Relaxed structures: F-43m SiC(110) on P21/c La2Si2O7(011)

6 cells of SiC(110) on 1 of La2Si2O7(011), with [1-12] along [100]; the film is strained by +4.8% and +1.8% in the plane and −0.7% along its normal. The learned potential PET-MAD placed the film on the substrate, for up to three pairs of terminations. DFT then relaxed up to 6 Å on each side of the interface, with the rest of the substrate held and the rest of the film rigid, and the same atoms of each slab alone.

The interface (72 C, 24 La, 84 O and 96 Si atoms), relaxed in r2SCAN+rVV10:
276
Lattice="5.4243 0 0 -0.0936 15.7818 0 0 0 53.76" pbc="T T F"
La 4.159 8.813 7.299
La 4.361 2.788 7.505
O 2.598 10.458 7.516
O 1.254 2.454 7.732
O -0.059 10.707 7.875
O 0.51 7.665 7.958
O 4.003 0.796 8.118
La 3.93 12.674 8.508
Si 1.398 10.665 8.609
O 2.923 4.249 8.703
O 0.158 4.462 8.775
O 3.037 7.548 8.823
Si 1.486 3.535 8.908
Si 1.482 7.847 9.249
O 5.3 14.545 9.183
O 1.75 12.05 9.341
Si 4.056 15.571 9.365
O 2.789 14.564 9.499
O 1.398 9.43 9.679
La 4.201 5.778 10.15
O 1.453 2.929 10.45
O 0.997 6.945 10.483
O 4.534 12.316 10.595
O 4.272 0.711 10.713
La 1.281 13.653 11.089
O 3.96 10.018 11.67
Si 1.524 3.777 11.837
O 2.748 4.847 11.836
O 3.736 7.356 11.923
Si 4.138 11.605 11.983
O 0.158 4.639 12.117
Si 4.211 0.273 12.264
O 2.79 12.223 12.648
O -0.082 15.005 12.614
Si 3.972 8.756 12.659
O 2.753 15.262 12.69
La 1.401 6.818 12.814
O -0.044 11.924 12.979
O 1.871 2.879 13.128
O 4.497 1.539 13.22
O 5.337 8.669 13.555
O 2.748 8.839 13.762
La 4.075 3.812 13.954
La 1.358 0.878 14.113
La 4.066 13.662 14.387
La 1.349 10.728 14.546
O 2.677 5.701 14.737
O 0.087 5.87 14.945
O 0.927 13.001 15.28
O 3.553 11.661 15.371
O 0.044 2.616 15.521
La 4.023 7.722 15.685
Si 1.452 5.784 15.84
O 2.578 15.059 15.809
O 2.634 2.317 15.851
O -0.011 15.317 15.886
Si 1.214 14.267 16.234
O 5.299 9.881 16.342
Si 1.278 2.92 16.533
O 1.738 7.153 16.64
Si 3.943 10.743 16.636
O 2.71 9.691 16.746
O 1.448 4.509 16.842
La 4.108 0.986 17.326
O 1.217 13.835 17.797
O 0.888 2.108 17.868
O 4.537 7.585 17.911
O 4.113 11.64 17.982
La 1.317 8.707 18.454
O 3.976 5.184 18.938
O 2.715 0.002 19.034
O 3.686 2.54 19.139
Si 1.388 14.732 19.143
Si 4.147 6.773 19.247
O 0.031 15.594 19.437
Si 4.117 11.208 19.545
Si 3.973 3.909 19.939
O 2.79 7.377 19.928
O 5.342 10.158 19.894
O 2.753 10.415 19.97
La 1.401 1.971 20.094
O 5.38 7.077 20.259
O 1.778 13.814 20.408
O 4.404 12.474 20.5
O 5.337 3.823 20.835
O 2.748 3.993 21.042
La 3.982 14.747 21.234
La 1.264 11.813 21.393
La 4.066 8.816 21.667
La 1.349 5.881 21.826
O 2.677 0.854 22.017
O 0.087 1.024 22.225
O 0.927 8.154 22.56
O 3.553 6.814 22.651
O -0.049 13.551 22.801
La 4.023 2.875 22.965
O 2.58 13.288 23.002
Si 1.445 0.92 23.093
O 2.578 10.213 23.089
O 0.007 10.402 23.219
Si 1.248 9.396 23.582
O 5.249 5.077 23.671
Si 1.245 13.851 23.746
O 1.642 2.311 23.861
O 2.622 4.894 23.951
Si 3.876 5.912 23.956
O 1.373 15.434 24.092
La 4.134 11.939 24.536
O 0.916 12.961 25.027
O 4.205 2.899 25.158
O 1.295 9.062 25.264
O 4.025 6.723 25.424
La 1.085 3.798 25.601
O 3.529 13.727 25.99
O 3.515 0.541 26.248
O 2.808 11.058 26.248
Si 3.898 2.128 26.522
Si 1.518 10.178 26.531
O 0.233 11.096 26.724
O 2.181 5.495 26.77
Si 4.104 14.962 26.79
Si 3.703 5.922 26.875
O 0.268 15.046 26.862
O 5.007 5.064 27.131
O 2.548 2.641 27.194
La 1.63 13.014 27.223
O 5.315 2.241 27.255
La 0.878 7.242 27.411
O 1.78 9.384 28.016
La 1.326 0.856 28.147
O 3.652 7.03 28.114
O 3.422 14.789 28.328
Si 2.423 9.911 29.61
Si 4.189 7.361 29.744
C 2.222 11.803 29.717
C 4.231 1.244 29.849
C 0.491 6.542 29.783
C 4.103 9.181 29.753
C 0.45 14.4 29.801
Si 4.147 15.143 29.841
C 2.351 3.954 29.859
Si 0.74 4.749 30.005
Si 0.649 12.598 30.112
Si 2.76 2.241 30.189
C 1.519 1.294 31.239
C 3.241 6.595 31.218
Si 1.446 7.274 31.221
C 1.414 9.204 31.151
Si 5.022 9.831 31.18
Si 3.176 12.47 31.207
Si 5.156 1.981 31.28
C 5.072 3.932 31.265
Si 3.297 4.685 31.263
C 4.953 11.791 31.282
C 3.179 14.422 31.267
Si 1.409 15.088 31.27
Si 2.329 9.856 32.735
C 4.229 1.315 32.828
C 2.396 3.968 32.829
Si 0.589 4.639 32.83
C 0.552 6.591 32.795
Si 4.164 7.265 32.777
C 4.145 9.208 32.791
C 2.3 11.827 32.789
Si 0.499 12.488 32.836
C 0.49 14.465 32.82
Si 4.11 15.119 32.807
Si 2.431 2.003 32.853
C 1.486 1.309 34.335
Si 5.109 1.985 34.348
C 5.086 3.944 34.334
Si 3.283 4.63 34.348
C 3.26 6.58 34.321
Si 1.451 7.252 34.324
C 1.432 9.208 34.309
Si 5.043 9.858 34.315
C 5.018 11.827 34.343
Si 3.214 12.488 34.32
C 3.204 14.458 34.333
Si 1.404 15.125 34.338
C 4.193 1.314 35.864
Si 2.389 1.983 35.864
C 2.369 3.944 35.864
Si 0.566 4.613 35.864
C 0.545 6.574 35.864
Si 4.166 7.243 35.864
C 4.146 9.205 35.864
Si 2.342 9.873 35.864
C 2.322 11.835 35.864
Si 0.519 12.504 35.864
C 0.499 14.465 35.864
Si 4.119 15.134 35.864
C 1.481 1.314 37.392
Si 5.101 1.983 37.392
C 5.081 3.944 37.392
Si 3.278 4.613 37.392
C 3.257 6.574 37.392
Si 1.454 7.243 37.392
C 1.434 9.205 37.392
Si 5.054 9.873 37.392
C 5.034 11.835 37.392
Si 3.231 12.504 37.392
C 3.211 14.465 37.392
Si 1.407 15.134 37.392
C 4.193 1.314 38.92
Si 2.389 1.983 38.92
C 2.369 3.944 38.92
Si 0.566 4.613 38.92
C 0.545 6.574 38.92
Si 4.166 7.243 38.92
C 4.146 9.205 38.92
Si 2.342 9.873 38.92
C 2.322 11.835 38.92
Si 0.519 12.504 38.92
C 0.499 14.465 38.92
Si 4.119 15.134 38.92
C 1.481 1.314 40.448
Si 5.101 1.983 40.449
C 5.081 3.944 40.448
Si 3.278 4.613 40.449
C 3.257 6.574 40.448
Si 1.454 7.243 40.449
C 1.434 9.205 40.448
Si 5.054 9.873 40.449
C 5.034 11.835 40.448
Si 3.231 12.504 40.449
C 3.211 14.465 40.448
Si 1.407 15.134 40.449
C 4.189 1.311 41.976
Si 2.387 1.982 41.975
C 2.366 3.941 41.976
Si 0.564 4.612 41.975
C 0.542 6.572 41.976
Si 4.164 7.242 41.975
C 4.143 9.202 41.976
Si 2.341 9.873 41.975
C 2.319 11.832 41.976
Si 0.517 12.503 41.975
C 0.495 14.462 41.976
Si 4.117 15.133 41.975
C 1.484 1.319 43.504
Si 5.103 1.988 43.482
C 5.085 3.95 43.504
Si 3.279 4.618 43.482
C 3.261 6.58 43.504
Si 1.455 7.248 43.482
C 1.438 9.21 43.504
Si 5.056 9.879 43.482
C 5.038 11.84 43.504
Si 3.232 12.509 43.482
C 3.214 14.471 43.504
Si 1.408 15.139 43.482
C 4.163 1.295 45.06
Si 2.388 1.986 45.08
C 2.339 3.926 45.06
Si 0.565 4.617 45.08
C 0.515 6.556 45.06
Si 4.165 7.247 45.08
C 4.116 9.186 45.06
Si 2.342 9.877 45.08
C 2.292 11.817 45.06
Si 0.518 12.508 45.08
C 0.469 14.447 45.06
Si 4.118 15.138 45.08
Si 5.28 2.123 46.288
Si 3.456 4.753 46.288
Si 1.633 7.383 46.288
Si 5.233 10.014 46.288
Si 3.409 12.644 46.288
Si 1.586 15.274 46.288
C 1.414 1.264 46.485
C 5.015 3.894 46.485
C 3.191 6.524 46.485
C 1.367 9.154 46.485
C 4.968 11.785 46.485
C 3.144 14.415 46.485

The strained slab of F-43m SiC(110) alone (72 C and 72 Si atoms), relaxed in r2SCAN+rVV10:
144
Lattice="5.4243 0 0 -0.0936 15.7818 0 0 0 30.24" pbc="T T F"
C 4.141 1.245 6.773
C 2.317 3.875 6.773
C 0.494 6.505 6.773
C 4.094 9.135 6.772
C 2.275 11.765 6.774
C 0.449 14.396 6.774
Si 2.565 2.093 6.963
Si 0.741 4.723 6.962
Si 4.341 7.354 6.963
Si 2.517 9.982 6.963
Si 0.699 12.615 6.964
Si 4.297 15.245 6.962
C 1.459 1.278 8.212
Si 5.106 1.966 8.183
C 5.06 3.906 8.21
Si 3.284 4.596 8.182
C 3.236 6.537 8.211
Si 1.46 7.228 8.183
C 1.41 9.168 8.212
Si 5.059 9.857 8.182
C 5.016 11.798 8.21
Si 3.239 12.489 8.184
C 3.191 14.429 8.209
Si 1.415 15.118 8.184
C 4.209 1.309 9.771
Si 2.405 1.978 9.778
C 2.383 3.942 9.768
Si 0.577 4.607 9.778
C 0.563 6.57 9.769
Si 4.181 7.239 9.777
C 4.162 9.201 9.769
Si 2.357 9.868 9.777
C 2.34 11.83 9.768
Si 0.535 12.498 9.778
C 0.515 14.461 9.769
Si 4.133 15.128 9.777
C 1.487 1.302 11.295
Si 5.107 1.971 11.294
C 5.085 3.932 11.297
Si 3.28 4.602 11.293
C 3.263 6.564 11.295
Si 1.458 7.233 11.294
C 1.439 9.194 11.296
Si 5.058 9.862 11.293
C 5.04 11.823 11.296
Si 3.235 12.491 11.293
C 3.217 14.452 11.296
Si 1.412 15.122 11.293
C 4.201 1.305 12.827
Si 2.397 1.974 12.827
C 2.377 3.935 12.827
Si 0.574 4.604 12.827
C 0.553 6.565 12.827
Si 4.174 7.234 12.827
C 4.154 9.196 12.827
Si 2.35 9.864 12.827
C 2.33 11.826 12.827
Si 0.527 12.495 12.827
C 0.507 14.456 12.827
Si 4.127 15.125 12.827
C 1.489 1.305 14.355
Si 5.109 1.974 14.356
C 5.089 3.935 14.355
Si 3.286 4.604 14.356
C 3.265 6.565 14.355
Si 1.462 7.234 14.356
C 1.442 9.196 14.355
Si 5.063 9.864 14.356
C 5.042 11.826 14.355
Si 3.239 12.495 14.356
C 3.219 14.456 14.355
Si 1.415 15.125 14.356
C 4.201 1.305 15.883
Si 2.397 1.974 15.884
C 2.377 3.935 15.883
Si 0.574 4.604 15.884
C 0.553 6.565 15.883
Si 4.174 7.234 15.884
C 4.154 9.196 15.883
Si 2.35 9.864 15.884
C 2.33 11.826 15.883
Si 0.527 12.495 15.884
C 0.507 14.456 15.883
Si 4.127 15.125 15.884
C 1.489 1.305 17.411
Si 5.109 1.974 17.412
C 5.089 3.935 17.411
Si 3.286 4.604 17.412
C 3.265 6.565 17.411
Si 1.462 7.234 17.412
C 1.442 9.196 17.411
Si 5.063 9.864 17.412
C 5.042 11.826 17.411
Si 3.239 12.495 17.412
C 3.219 14.456 17.411
Si 1.415 15.125 17.412
C 4.198 1.302 18.939
Si 2.396 1.973 18.938
C 2.374 3.932 18.939
Si 0.572 4.603 18.938
C 0.55 6.562 18.939
Si 4.172 7.233 18.938
C 4.151 9.193 18.939
Si 2.349 9.864 18.938
C 2.327 11.823 18.939
Si 0.525 12.494 18.938
C 0.503 14.453 18.939
Si 4.126 15.124 18.938
Si 5.111 1.979 20.445
Si 3.287 4.609 20.445
Si 1.463 7.239 20.445
Si 5.064 9.87 20.445
Si 3.24 12.5 20.445
Si 1.417 15.13 20.445
C 1.492 1.31 20.467
C 5.093 3.94 20.467
C 3.269 6.571 20.467
C 1.446 9.201 20.467
C 5.046 11.831 20.467
C 3.223 14.462 20.467
C 4.171 1.286 22.023
Si 2.396 1.977 22.043
C 2.347 3.917 22.023
Si 0.573 4.607 22.043
C 0.523 6.547 22.023
Si 4.173 7.238 22.043
C 4.124 9.177 22.023
Si 2.35 9.868 22.043
C 2.3 11.807 22.023
Si 0.526 12.498 22.043
C 0.477 14.438 22.023
Si 4.127 15.129 22.043
Si 5.288 2.114 23.251
Si 3.464 4.744 23.251
Si 1.641 7.374 23.251
Si 5.241 10.005 23.251
Si 3.417 12.635 23.251
Si 1.594 15.265 23.251
C 1.422 1.254 23.448
C 5.023 3.885 23.448
C 3.199 6.515 23.448
C 1.375 9.145 23.448
C 4.976 11.776 23.448
C 3.152 14.406 23.448
